Relaxed crystal structures

Tl5Nb2S4Cl9 (Immm), relaxed in r2SCAN+rVV10:
{"group": "Immm", "cell": {"a": 6.939, "b": 9.411, "c": 15.687}, "sites": [["Tl", "2a", 0, 0, 0], ["Tl", "8l", 0, 0.2834, 0.3343], ["Nb", "4j", 0.5, 0, 0.4079], ["S", "8n", 0.2558, 0.3932, 0], ["Cl", "2b", 0, 0.5, 0.5], ["Cl", "8l", 0, 0.2343, 0.1379], ["Cl", "8m", 0.2525, 0, 0.2892]]}

TlNbO3 (Fd-3m), relaxed in r2SCAN+rVV10:
{"group": "Fd-3m", "origin": 2, "cell": {"a": 10.635}, "sites": [["Nb", "16c", 0, 0, 0], ["Tl", "16d", 0.5, 0.5, 0.5], ["O", "48f", 0.3111, 0.125, 0.125]]}

TlNbB2O6 (Pmn21), relaxed in r2SCAN+rVV10:
{"group": "Pmn2_1", "cell": {"a": 7.478, "b": 3.942, "c": 9.255}, "sites": [["Nb", "2a", 0, -0.203, 0], ["Tl", "2a", 0, 0.4878, 0.608], ["B", "4b", 0.1658, 0.0262, 0.2877], ["O", "4b", 0.1814, -0.1406, 0.1604], ["O", "4b", 0.3094, 0.1577, 0.357], ["O", "2a", 0, 0.0781, 0.3534], ["O", "2a", 0, 0.3415, 1.002]]}

TlNbO4 (I41md), relaxed in r2SCAN+rVV10:
{"group": "I4_1md", "cell": {"a": 6.801, "c": 6.707}, "sites": [["Tl", "4a", 0, 0, 0], ["Nb", "4a", 0, 0, 0.505], ["O", "8b", 0, 0.3047, 0.9626], ["O", "8b", 0, 0.3012, 0.5291]]}

TlNbO4 (P2/c), relaxed in r2SCAN+rVV10:
{"group": "P2/c", "cell": {"a": 4.991, "b": 5.863, "c": 5.206, "beta": 91.78}, "sites": [["Tl", "2f", 0.5, 0.6961, 0.25], ["Nb", "2e", 0, 0.1807, 0.25], ["O", "4g", 0.2097, 0.9054, 0.4479], ["O", "4g", 0.253, 0.3823, 0.3956]]}

TlTiNbO5 (P21/m), relaxed in r2SCAN+rVV10:
{"group": "P2_1/m", "cell": {"a": 6.416, "b": 3.786, "c": 9.847, "beta": 83}, "sites": [["Tl", "2e", 0.2574, 0.75, 0.3963], ["Nb", "2e", 0.6922, 0.25, 0.2032], ["Ti", "2e", 0.1675, 0.25, 0.0669], ["O", "2e", 0.8603, 0.25, 0.9819], ["O", "2e", 0.2897, 0.25, 0.8532], ["O", "2e", 0.5728, 0.25, 0.3786], ["O", "2e", -0.0106, 0.25, 0.2305], ["O", "2e", 0.4115, 0.25, 0.1324]]}

TlNb2O4N (P21/m), relaxed in r2SCAN+rVV10:
{"group": "P2_1/m", "cell": {"a": 6.715, "b": 3.85, "c": 9.981, "beta": 74.68}, "sites": [["Tl", "2e", 0.2429, 0.75, 0.4671], ["Nb", "2e", 0.629, 0.25, 0.1933], ["Nb", "2e", 0.1258, 0.25, 0.08], ["N", "2e", 0.8629, 0.25, 0.9863], ["O", "2e", 0.3335, 0.25, 0.8498], ["O", "2e", 0.5167, 0.25, 0.3816], ["O", "2e", 0.9204, 0.25, 0.2442], ["O", "2e", 0.3703, 0.25, 0.1446]]}

TlBa2NbO6 (R-3), relaxed in r2SCAN+rVV10:
{"group": "R-3", "cell": {"a": 5.951, "c": 14.483}, "sites": [["Nb", "3a", 0, 0, 0], ["Tl", "3b", 0, 0, 0.5], ["Ba", "6c", 0, 0, 0.2499], ["O", "18f", 0.1912, 0.3125, 0.0787]]}

TlNbO4 (C2/c), relaxed in r2SCAN+rVV10:
{"group": "I2/a", "cell": {"a": 5.24, "b": 11.203, "c": 5.011, "beta": 93.24}, "sites": [["Tl", "4e", 0.25, 0.1168, 0], ["Nb", "4e", 0.25, 0.6448, 0], ["O", "8f", 0.0127, 0.7141, 0.239], ["O", "8f", 0.9234, 0.4563, 0.2425]]}
